Relaxed structures: Pnma Sr3SiO(010) on P-1 HfZrO4(001) [baddeleyite (001)]

1 cell of Sr3SiO(010) on 2 of HfZrO4(001), with [100] along [1-10]; the film is strained by +3.2% and +1.8% in the plane and −1.2% along its normal. The learned potential PET-MAD placed the film on the substrate, for up to three pairs of terminations. DFT then relaxed up to 6 Å on each side of the interface, with the rest of the substrate held and the rest of the film rigid, and the same atoms of each slab alone.

The interface (16 Hf, 74 O, 10 Si, 30 Sr and 16 Zr atoms), relaxed in r2SCAN+rVV10:
146
Lattice="-5.1058 5.1936 0 -5.1307 -5.1936 0 0 0 60.48" pbc="T T F"
O -7.01 -1.061 7.437
O -1.892 -1.061 7.437
O -4.662 -3.581 7.758
O -4.649 1.612 7.758
Hf -3.125 -2.327 8.361
Hf -3.113 2.866 8.361
Zr -5.858 0.219 8.566
Zr -0.74 0.219 8.566
O -4.362 -1.016 9.101
O -4.349 4.178 9.101
O -7.433 1.336 9.497
O -2.315 1.336 9.497
O -7.093 -1.351 10.02
O -1.974 -1.351 10.02
O -5.138 -4.221 10.537
O -5.126 0.973 10.537
Zr -8.574 -0.189 10.93
Zr -3.456 -0.189 10.93
Hf -6.318 -2.779 11.313
Hf -6.305 2.415 11.313
O -4.654 -1.647 11.677
O -4.642 3.546 11.677
O -7.881 1.329 12.264
O -2.763 1.329 12.264
O -7.433 -1.22 12.581
O -2.314 -1.22 12.581
O -5.581 -3.424 13.252
O -5.569 1.769 13.252
Hf -3.854 -2.354 13.529
Hf -3.841 2.839 13.529
Zr -6.75 0.25 13.957
Zr -1.632 0.25 13.957
O -5.022 -0.838 14.232
O -5.01 4.355 14.232
O -8.329 1.379 14.944
O -3.211 1.379 14.944
O -7.831 -1.323 15.16
O -2.713 -1.323 15.16
O -6.02 0.894 15.872
O -0.902 0.894 15.872
Zr -9.411 -0.194 16.148
Zr -4.292 -0.194 16.148
Hf -7.201 -2.783 16.575
Hf -7.189 2.41 16.575
O -5.474 -1.713 16.853
O -5.461 3.48 16.853
O -8.753 1.296 17.556
O -3.635 1.296 17.556
O -8.27 -1.251 17.772
O -3.152 -1.251 17.772
O -6.444 -3.435 18.476
O -6.431 1.758 18.476
Hf -4.716 -2.366 18.753
Hf -4.704 2.828 18.753
Zr -7.612 0.239 19.181
Zr -2.494 0.239 19.181
O -5.885 -0.85 19.456
O -5.872 4.344 19.456
O -4.086 -3.826 20.168
O -4.074 1.368 20.168
O -8.694 -1.334 20.384
O -3.575 -1.334 20.384
O -6.883 0.883 21.096
O -1.764 0.883 21.096
Zr -5.155 -0.206 21.371
Zr -5.142 4.988 21.371
Hf -2.945 -2.794 21.799
Hf -2.933 2.399 21.799
O -6.336 -1.725 22.076
O -6.324 3.469 22.076
O -4.488 -3.92 22.761
O -4.522 1.315 22.789
O -3.991 -1.221 22.923
O -4.012 3.919 23.059
O -2.114 1.66 23.672
O -7.306 1.723 23.757
Hf -5.55 -2.394 23.915
Hf -5.582 2.819 24.032
Zr -3.424 0.296 24.378
Zr -8.434 0.166 24.486
O -6.814 -1.001 24.768
O -1.877 -1.114 24.944
O -4.439 -1.265 25.346
O -4.896 -3.818 25.352
O -4.949 1.359 25.392
O -4.46 3.853 25.741
O -2.66 0.934 26.44
Hf -3.11 -2.363 26.508
O -7.687 0.885 26.464
Zr -0.819 -0.009 26.596
Zr -5.911 -0.487 26.695
Hf -3.938 2.289 27.202
O -7.379 -1.659 27.542
O -6.643 3.463 27.524
O -4.543 -1.812 27.708
O -5.252 0.904 28.045
O -5.256 -4.786 28.347
Sr -8.106 0.34 29.063
Sr -5.9 -2.766 29.364
Sr -1.164 -1.17 29.993
Sr -4.996 0.315 30.787
Si -3.405 2.849 30.79
Si -3.404 -2.617 31.276
Sr -8.383 0.066 33.043
Sr -5.999 -2.719 33.128
O -5.697 -0.038 33.307
O -0.65 -0.064 33.521
Sr -5.642 2.56 33.62
Sr -3.159 -0.333 33.701
Si -3.076 -2.749 35.859
Sr -6.109 -0.303 35.859
Sr -0.38 0.321 35.861
Si -3.065 2.426 35.859
Sr -3.189 -0.343 38.043
Sr -5.455 2.549 38.047
O -5.756 -0.044 38.342
O -0.638 -0.044 38.342
Sr -6.062 -2.63 38.639
Sr -8.321 0.257 38.642
Si -3.332 -2.529 40.826
Sr -0.888 -0.408 40.826
Sr -5.396 0.22 40.827
Si -3.321 2.688 40.826
Sr -6.06 -2.63 43.011
Sr -8.32 0.258 43.011
O -5.757 -0.043 43.308
O -0.637 -0.043 43.308
Sr -3.188 -0.342 43.609
Sr -5.452 2.548 43.606
Si -3.076 -2.749 45.791
Sr -6.109 -0.303 45.791
Sr -0.38 0.321 45.792
Si -3.065 2.426 45.791
Sr -3.182 -0.386 47.94
Sr -5.433 2.579 47.935
O -0.691 -0.09 48.248
O -5.719 0.025 48.299
Sr -6.092 -2.684 48.622
Sr -8.351 0.264 48.642
Si -3.588 -2.538 50.707
Sr -5.182 0.313 50.736
Si -3.335 2.835 50.663
Sr -1.098 -0.731 50.979
Sr -8.501 0.217 52.739
Sr -6.192 -2.81 52.773
O -0.439 0.3 52.947

The strained slab of Pnma Sr3SiO(010) alone (10 O, 10 Si and 30 Sr atoms), relaxed in r2SCAN+rVV10:
50
Lattice="-5.1058 5.1936 0 -5.1307 -5.1936 0 0 0 38.4" pbc="T T F"
O -0.444 0.311 7.061
Sr -6.217 -2.803 7.271
Sr -8.502 0.288 7.309
Sr -1.105 -0.708 9.046
Sr -5.212 0.331 9.338
Si -3.598 -2.535 9.362
Si -3.325 2.866 9.372
Sr -6.09 -2.684 11.437
Sr -8.364 0.259 11.41
O -5.722 0.042 11.73
O -0.698 -0.071 11.794
Sr -3.194 -0.358 12.109
Sr -5.462 2.6 12.108
Si -3.088 -2.732 14.241
Sr -6.122 -0.286 14.242
Sr -0.392 0.338 14.243
Si -3.077 2.442 14.241
Sr -3.202 -0.326 16.425
Sr -5.468 2.565 16.429
O -5.768 -0.027 16.725
O -0.651 -0.027 16.724
Sr -6.075 -2.614 17.021
Sr -8.333 0.273 17.025
Si -3.344 -2.513 19.208
Sr -0.9 -0.391 19.208
Sr -5.408 0.236 19.209
Si -3.333 2.705 19.208
Sr -6.072 -2.614 21.394
Sr -8.332 0.274 21.393
O -5.769 -0.026 21.69
O -0.649 -0.027 21.691
Sr -3.2 -0.325 21.991
Sr -5.464 2.565 21.988
Si -3.088 -2.732 24.173
Sr -6.122 -0.286 24.173
Sr -0.392 0.338 24.175
Si -3.077 2.442 24.173
Sr -3.195 -0.37 26.322
Sr -5.445 2.596 26.318
O -0.703 -0.073 26.63
O -5.731 0.041 26.682
Sr -6.104 -2.668 27.004
Sr -8.364 0.281 27.024
Si -3.347 2.852 29.046
Si -3.6 -2.521 29.089
Sr -5.194 0.33 29.118
Sr -1.11 -0.714 29.362
Sr -8.513 0.234 31.122
Sr -6.204 -2.794 31.156
O -0.451 0.317 31.33

The interface (16 Hf, 74 O, 10 Si, 30 Sr and 16 Zr atoms), relaxed in r2SCAN+rVV10:
146
Lattice="-5.1058 5.1936 0 -5.1307 -5.1936 0 0 0 60.48" pbc="T T F"
O -7.438 -1.474 7.072
O -2.32 -1.474 7.072
O -5.143 -4.119 7.414
O -5.13 1.075 7.414
Zr -8.68 -0.184 7.968
Zr -3.561 -0.184 7.968
Hf -6.309 -2.714 8.249
Hf -6.297 2.479 8.249
O -4.774 -1.516 8.73
O -4.761 3.677 8.73
O -7.875 1.356 9.137
O -2.757 1.356 9.137
O -7.499 -1.195 9.642
O -2.381 -1.195 9.642
O -5.559 -3.468 10.178
O -5.547 1.725 10.178
Hf -3.865 -2.338 10.553
Hf -3.852 2.856 10.553
Zr -6.73 0.26 10.935
Zr -1.612 0.26 10.935
O -5.064 -0.885 11.298
O -5.051 4.308 11.298
O -8.319 1.36 11.894
O -3.2 1.36 11.894
O -7.856 -1.332 12.204
O -2.737 -1.332 12.204
O -6.02 0.894 12.89
O -0.902 0.894 12.89
Zr -9.411 -0.194 13.165
Zr -4.292 -0.194 13.165
Hf -7.201 -2.783 13.593
Hf -7.189 2.41 13.593
O -5.474 -1.713 13.87
O -5.461 3.48 13.87
O -8.753 1.296 14.573
O -3.635 1.296 14.573
O -8.27 -1.251 14.79
O -3.152 -1.251 14.79
O -6.444 -3.435 15.493
O -6.431 1.758 15.493
Hf -4.716 -2.366 15.77
Hf -4.704 2.828 15.77
Zr -7.612 0.239 16.198
Zr -2.494 0.239 16.198
O -5.885 -0.85 16.473
O -5.872 4.344 16.473
O -4.086 -3.826 17.186
O -4.074 1.368 17.186
O -8.694 -1.334 17.401
O -3.575 -1.334 17.401
O -6.883 0.883 18.114
O -1.764 0.883 18.114
Zr -5.155 -0.206 18.389
Zr -5.142 4.988 18.389
Hf -2.945 -2.794 18.817
Hf -2.933 2.399 18.817
O -6.336 -1.725 19.094
O -6.324 3.469 19.094
O -4.51 -3.909 19.797
O -4.497 1.284 19.797
O -4.014 -1.262 20.013
O -4.002 3.932 20.013
O -7.294 1.747 20.717
O -2.175 1.747 20.717
Hf -5.579 -2.377 20.994
Hf -5.566 2.817 20.994
Zr -8.475 0.228 21.422
Zr -3.357 0.228 21.422
O -6.747 -0.861 21.697
O -1.629 -0.861 21.697
O -4.924 -3.838 22.382
O -4.929 1.359 22.396
O -4.436 -1.347 22.679
O -4.446 3.863 22.687
O -7.709 0.899 23.318
O -2.618 0.888 23.305
Zr -6.032 -0.238 23.626
Zr -0.912 -0.208 23.656
Hf -3.785 -2.839 24.048
Hf -3.823 2.369 24.031
O -7.223 -1.738 24.276
O -2.076 -1.715 24.405
O -5.292 -3.948 24.929
O -5.347 1.236 24.979
O -4.859 -1.311 25.38
O -4.851 3.894 25.477
O -2.932 1.546 25.831
O -8.061 1.62 25.995
Hf -6.456 -2.463 26.171
Hf -6.441 2.747 26.3
Zr -4.114 0.207 26.601
Zr -9.244 0.22 26.828
O -7.522 -1.086 27.083
O -2.427 -0.959 27.177
O -5.691 -3.675 27.5
O -5.182 1.683 27.544
O -9.402 -0.213 28.772
Sr -3.436 2.871 29.086
Sr -1.467 -0.138 29.32
Sr -8.873 0.792 31.081
Sr -4.748 -0.102 31.284
Si -6.595 -2.628 31.471
Si -6.489 2.74 31.474
Sr -1.603 -0.003 33.441
Sr -3.924 2.867 33.424
O -4.22 0.185 33.725
O -9.245 0.257 33.753
Sr -4.426 -2.389 34.063
Sr -6.744 0.502 34.096
Si -6.862 -2.243 36.236
Sr -9.547 -0.139 36.238
Sr -3.817 0.485 36.236
Si -6.851 2.931 36.236
Sr -4.471 -2.366 38.424
Sr -6.737 0.525 38.42
O -9.288 0.226 38.719
O -4.17 0.226 38.72
Sr -1.605 -0.074 39.02
Sr -3.864 2.813 39.016
Si -6.606 -2.506 41.203
Sr -4.531 -0.037 41.204
Sr -9.038 0.59 41.203
Si -6.594 2.712 41.203
Sr -1.606 -0.075 43.388
Sr -3.866 2.813 43.389
O -9.289 0.226 43.686
O -4.17 0.225 43.685
Sr -4.474 -2.366 43.983
Sr -6.738 0.524 43.986
Si -6.862 -2.243 46.168
Sr -9.547 -0.139 46.169
Sr -3.817 0.485 46.168
Si -6.851 2.931 46.168
Sr -4.493 -2.397 48.313
Sr -6.744 0.569 48.317
O -9.235 0.272 48.625
O -4.207 0.158 48.677
Sr -1.575 -0.082 49.019
Sr -3.835 2.867 48.999
Si -6.591 -2.652 51.041
Sr -4.744 -0.131 51.113
Si -6.339 2.72 51.084
Sr -8.828 0.913 51.357
Sr -1.425 -0.035 53.116
Sr -3.734 2.993 53.151
O -9.488 -0.118 53.325
